Relaxed structures from a DFT study of SiH2 adsorbed on hydroxylated anatase TiO2(001), with 4.7 terminal OH per nm²

They can include metastable forms and reference structures, such as a clean host or a free molecule. Learned potentials proposed many of the starting structures, and made any amorphous part.

A slab (H14O78SiTi36), relaxed in r2SCAN+rVV10 with the first 63 atoms held:
129
Lattice="11.3252 0 0 0 11.3252 0 0 0 29" pbc="T T F"
H 8.209 0.358 5
H 1.219 0.565 5.51
H 5.074 3.08 5.616
O 7.602 0.597 5.709
H 11.316 2.146 5.725
O 0.296 0.587 5.818
O 3.492 0.589 5.821
H 3.692 1.567 5.768
H 7.426 2.144 5.76
O 11.254 3.138 5.788
O 4.137 3.077 5.883
O 7.269 3.125 5.881
O 0.017 5.879 6.621
O 3.733 5.895 6.627
O 7.56 5.909 6.598
O 11.28 9.149 6.622
O 3.805 9.166 6.598
O 7.571 9.197 6.658
Ti 11.31 4.165 7.205
Ti 3.755 10.856 7.22
Ti 7.536 10.867 7.233
Ti 3.772 4.221 7.28
Ti 7.527 4.213 7.252
Ti 11.322 10.812 7.269
Ti -0.001 7.499 7.414
Ti 3.772 7.538 7.405
Ti 7.549 7.511 7.417
O 9.453 11.131 7.65
O 5.666 11.151 7.643
O 1.909 3.917 7.657
O 9.411 4.004 7.693
O 5.644 4.198 7.778
O 5.663 7.532 7.775
O 9.434 7.519 7.785
O 1.884 7.566 7.78
O 1.871 10.9 7.752
O 3.765 3.738 9.233
O 7.541 3.722 9.218
O 11.323 3.737 9.187
O 7.551 11.246 9.197
O 11.315 11.25 9.237
O 3.781 11.277 9.204
O 3.774 7.502 9.328
O 7.546 7.479 9.333
O 11.324 7.494 9.337
Ti 1.874 3.714 9.639
Ti 9.431 3.734 9.633
Ti 5.655 11.305 9.639
Ti 9.438 11.298 9.65
Ti 5.659 3.75 9.663
Ti 1.887 7.501 9.727
Ti 5.658 7.518 9.728
Ti 9.437 7.51 9.728
Ti 1.89 11.271 9.658
O 1.877 1.839 10.058
O 5.665 1.846 10.059
O 9.434 1.844 10.06
O 1.883 5.615 10.093
O 5.657 5.631 10.125
O 9.435 5.617 10.103
O 1.894 9.389 10.119
O 5.66 9.404 10.093
O 9.427 9.398 10.096
O 1.86 11.284 11.646
O 5.677 11.303 11.643
O 1.891 3.715 11.674
O 5.662 3.731 11.69
O 9.417 3.731 11.682
O 1.884 7.49 11.712
O 5.636 7.517 11.707
O 9.461 7.514 11.69
O 9.431 11.305 11.65
Ti 1.851 1.829 12.048
Ti 5.663 1.851 12.049
Ti 1.876 9.4 12.013
Ti 5.657 9.418 12.001
Ti 9.441 9.414 12.001
Ti 9.437 1.861 12.063
Ti 1.877 5.586 12.077
Ti 5.652 5.609 12.072
Ti 9.465 5.609 12.067
O 3.767 9.427 12.417
O 7.549 9.414 12.41
O 11.321 9.416 12.429
O 3.778 1.771 12.488
O 11.299 1.827 12.544
O 7.538 5.69 12.509
O 7.544 1.809 12.557
O 0.015 5.614 12.565
O 3.772 5.637 12.577
O 1.889 1.605 14.018
O 9.425 5.848 14.046
O 1.887 9.42 14.014
O 5.659 9.427 13.988
O 9.428 9.418 14.001
O 5.626 1.794 14.128
O 9.433 1.805 14.15
O 1.884 5.669 14.173
O 5.691 5.686 14.161
Ti 3.771 9.394 14.285
Ti 7.547 9.434 14.279
Ti 11.319 9.41 14.307
Ti 3.779 1.408 14.373
Ti 7.535 6.081 14.387
Ti 0.007 1.452 14.492
Ti 7.566 1.482 14.461
Ti 3.747 6.006 14.475
Ti 11.308 6.027 14.51
O 0.015 7.72 15.046
O 3.793 7.689 15.018
O 7.518 7.733 15.014
O 3.802 11.094 15.029
O 7.527 11.134 15.029
O 11.292 11.096 15.061
O 0.32 2.468 16.004
O 3.39 2.535 15.991
O 7.452 2.584 16.033
H 3.618 3.579 16.046
O 7.895 4.981 16.036
O 11.016 5.05 16.048
H 7.685 3.935 16.059
O 3.859 4.923 16.062
H 2.432 2.46 16.162
H 8.847 5.067 16.23
H 6.703 2.365 16.599
H 4.633 5.118 16.601
Si 11.307 3.737 16.958
H 10.09 3.468 17.765
H 1.156 3.969 17.835

A slab (H14O78SiTi36), relaxed in r2SCAN+rVV10 with the first 63 atoms held:
129
Lattice="11.3252 0 0 0 11.3252 0 0 0 29" pbc="T T F"
H 8.209 0.358 5
H 1.219 0.565 5.51
H 5.074 3.08 5.616
O 7.602 0.597 5.709
H 11.316 2.146 5.725
O 0.296 0.587 5.818
O 3.492 0.589 5.821
H 3.692 1.567 5.768
H 7.426 2.144 5.76
O 11.254 3.138 5.788
O 4.137 3.077 5.883
O 7.269 3.125 5.881
O 0.017 5.879 6.621
O 3.733 5.895 6.627
O 7.56 5.909 6.598
O 11.28 9.149 6.622
O 3.805 9.166 6.598
O 7.571 9.197 6.658
Ti 11.31 4.165 7.205
Ti 3.755 10.856 7.22
Ti 7.536 10.867 7.233
Ti 3.772 4.221 7.28
Ti 7.527 4.213 7.252
Ti 11.322 10.812 7.269
Ti -0.001 7.499 7.414
Ti 3.772 7.538 7.405
Ti 7.549 7.511 7.417
O 9.453 11.131 7.65
O 5.666 11.151 7.643
O 1.909 3.917 7.657
O 9.411 4.004 7.693
O 5.644 4.198 7.778
O 5.663 7.532 7.775
O 9.434 7.519 7.785
O 1.884 7.566 7.78
O 1.871 10.9 7.752
O 3.765 3.738 9.233
O 7.541 3.722 9.218
O 11.323 3.737 9.187
O 7.551 11.246 9.197
O 11.315 11.25 9.237
O 3.781 11.277 9.204
O 3.774 7.502 9.328
O 7.546 7.479 9.333
O 11.324 7.494 9.337
Ti 1.874 3.714 9.639
Ti 9.431 3.734 9.633
Ti 5.655 11.305 9.639
Ti 9.438 11.298 9.65
Ti 5.659 3.75 9.663
Ti 1.887 7.501 9.727
Ti 5.658 7.518 9.728
Ti 9.437 7.51 9.728
Ti 1.89 11.271 9.658
O 1.877 1.839 10.058
O 5.665 1.846 10.059
O 9.434 1.844 10.06
O 1.883 5.615 10.093
O 5.657 5.631 10.125
O 9.435 5.617 10.103
O 1.894 9.389 10.119
O 5.66 9.404 10.093
O 9.427 9.398 10.096
O 1.895 11.287 11.647
O 5.652 11.297 11.624
O 1.818 3.73 11.679
O 5.719 3.74 11.7
O 9.433 3.735 11.669
O 1.861 7.489 11.711
O 5.682 7.51 11.711
O 9.434 7.506 11.699
O 9.432 11.305 11.654
Ti 9.432 5.602 11.988
Ti 1.888 9.412 12.017
Ti 5.657 9.425 12.007
Ti 9.434 9.423 12.008
Ti 1.889 1.836 12.064
Ti 5.653 1.841 12.063
Ti 9.435 1.858 12.06
Ti 1.895 5.593 12.065
Ti 5.645 5.606 12.075
O 3.773 9.415 12.429
O 7.548 9.444 12.421
O 11.321 9.435 12.423
O 7.574 1.815 12.545
O 11.295 1.812 12.546
O 3.771 1.875 12.5
O 3.769 5.623 12.54
O 7.634 5.686 12.65
O 11.229 5.677 12.647
O 1.889 1.548 14.008
O 5.655 1.527 14.001
O 1.882 9.404 14.007
O 5.663 9.426 13.997
O 9.434 9.36 13.993
O 1.9 5.697 14.119
O 5.638 5.724 14.128
O 9.435 1.853 14.187
Ti 3.774 9.415 14.319
Ti 7.546 9.442 14.302
Ti 11.322 9.432 14.303
Ti 3.772 1.398 14.451
Ti 7.551 1.464 14.464
Ti 11.319 1.461 14.467
Ti 3.764 6.034 14.523
Ti 0.116 6.07 14.507
Ti 7.424 6.085 14.508
O 9.429 5.618 14.62
O 0.037 7.735 15.069
O 3.782 7.699 15.068
O 7.502 7.75 15.075
O 3.766 11.039 15.113
O 7.606 11.107 15.061
O 11.271 11.102 15.054
O 3.788 2.464 15.89
O 0.45 2.567 15.932
O 7.074 2.581 15.915
H 3.773 3.452 16.018
H 7.306 4.009 16.045
H 6.136 2.46 16.132
H 0.223 3.998 16.055
O 3.754 5.031 16.09
O 7.599 5.001 16.076
O 11.252 4.989 16.073
H 1.383 2.446 16.17
Si 9.429 5.019 16.242
H 9.421 3.589 16.605
H 4.06 5.424 16.913
H 9.43 6.073 17.27

A slab (H14O78SiTi36), relaxed in r2SCAN+rVV10 with the first 63 atoms held:
129
Lattice="11.3252 0 0 0 11.3252 0 0 0 29" pbc="T T F"
H 8.209 0.358 5
H 1.219 0.565 5.51
H 5.074 3.08 5.616
O 7.602 0.597 5.709
H 11.316 2.146 5.725
O 0.296 0.587 5.818
O 3.492 0.589 5.821
H 3.692 1.567 5.768
H 7.426 2.144 5.76
O 11.254 3.138 5.788
O 4.137 3.077 5.883
O 7.269 3.125 5.881
O 0.017 5.879 6.621
O 3.733 5.895 6.627
O 7.56 5.909 6.598
O 11.28 9.149 6.622
O 3.805 9.166 6.598
O 7.571 9.197 6.658
Ti 11.31 4.165 7.205
Ti 3.755 10.856 7.22
Ti 7.536 10.867 7.233
Ti 3.772 4.221 7.28
Ti 7.527 4.213 7.252
Ti 11.322 10.812 7.269
Ti -0.001 7.499 7.414
Ti 3.772 7.538 7.405
Ti 7.549 7.511 7.417
O 9.453 11.131 7.65
O 5.666 11.151 7.643
O 1.909 3.917 7.657
O 9.411 4.004 7.693
O 5.644 4.198 7.778
O 5.663 7.532 7.775
O 9.434 7.519 7.785
O 1.884 7.566 7.78
O 1.871 10.9 7.752
O 3.765 3.738 9.233
O 7.541 3.722 9.218
O 11.323 3.737 9.187
O 7.551 11.246 9.197
O 11.315 11.25 9.237
O 3.781 11.277 9.204
O 3.774 7.502 9.328
O 7.546 7.479 9.333
O 11.324 7.494 9.337
Ti 1.874 3.714 9.639
Ti 9.431 3.734 9.633
Ti 5.655 11.305 9.639
Ti 9.438 11.298 9.65
Ti 5.659 3.75 9.663
Ti 1.887 7.501 9.727
Ti 5.658 7.518 9.728
Ti 9.437 7.51 9.728
Ti 1.89 11.271 9.658
O 1.877 1.839 10.058
O 5.665 1.846 10.059
O 9.434 1.844 10.06
O 1.883 5.615 10.093
O 5.657 5.631 10.125
O 9.435 5.617 10.103
O 1.894 9.389 10.119
O 5.66 9.404 10.093
O 9.427 9.398 10.096
O 5.648 11.288 11.619
O 9.39 11.3 11.647
O 1.894 3.726 11.663
O 5.639 3.73 11.695
O 9.427 3.73 11.682
O 1.878 7.493 11.708
O 5.641 7.513 11.708
O 9.451 7.511 11.692
O 1.935 11.294 11.665
Ti 5.642 1.834 12.049
Ti 1.958 1.851 12.032
Ti 9.351 1.858 12.035
Ti 1.897 9.41 12.021
Ti 5.656 9.414 12.014
Ti 9.425 9.413 12.012
Ti 1.925 5.603 12.055
Ti 5.644 5.601 12.096
Ti 9.369 5.612 12.067
O 11.319 1.751 12.449
O 3.773 9.41 12.446
O 7.545 9.405 12.438
O 11.323 9.469 12.42
O 3.772 1.839 12.531
O 7.531 1.825 12.501
O 0.024 5.584 12.538
O 3.756 5.638 12.615
O 7.524 5.635 12.553
O 5.662 1.494 14
O 9.452 5.86 14.021
O 1.869 9.371 14.015
O 5.659 9.439 14.018
O 9.452 9.383 14.01
O 9.394 1.833 14.103
O 1.888 1.861 14.096
O 1.845 5.724 14.217
O 5.67 5.735 14.164
Ti 0.028 1.674 14.252
Ti 3.775 9.426 14.331
Ti 7.548 9.414 14.324
Ti 0.003 9.544 14.284
Ti 0.014 5.623 14.384
Ti 7.53 1.43 14.459
Ti 3.797 1.453 14.509
Ti 7.553 6.045 14.522
Ti 3.81 6.043 14.559
O 11.137 3.683 14.833
O 11.321 11.263 14.883
H 10.189 3.648 15.047
O 3.761 7.722 15.091
O 7.559 7.734 15.088
O 3.692 11.078 15.097
O 7.611 11.081 15.09
O 0.003 7.759 15.208
O 4.033 2.482 15.943
O 7.213 2.587 15.879
O 7.93 5.078 16.039
H 6.273 2.587 16.136
H 3.905 3.462 16.077
H 7.68 4.112 16.083
O 3.786 5.038 16.128
H 9.536 5.466 16.451
O 10.493 5.763 16.506
Si 10.782 7.386 16.707
H 3.323 5.377 16.9
H 9.568 8.132 17.097
H 0.537 7.534 17.706
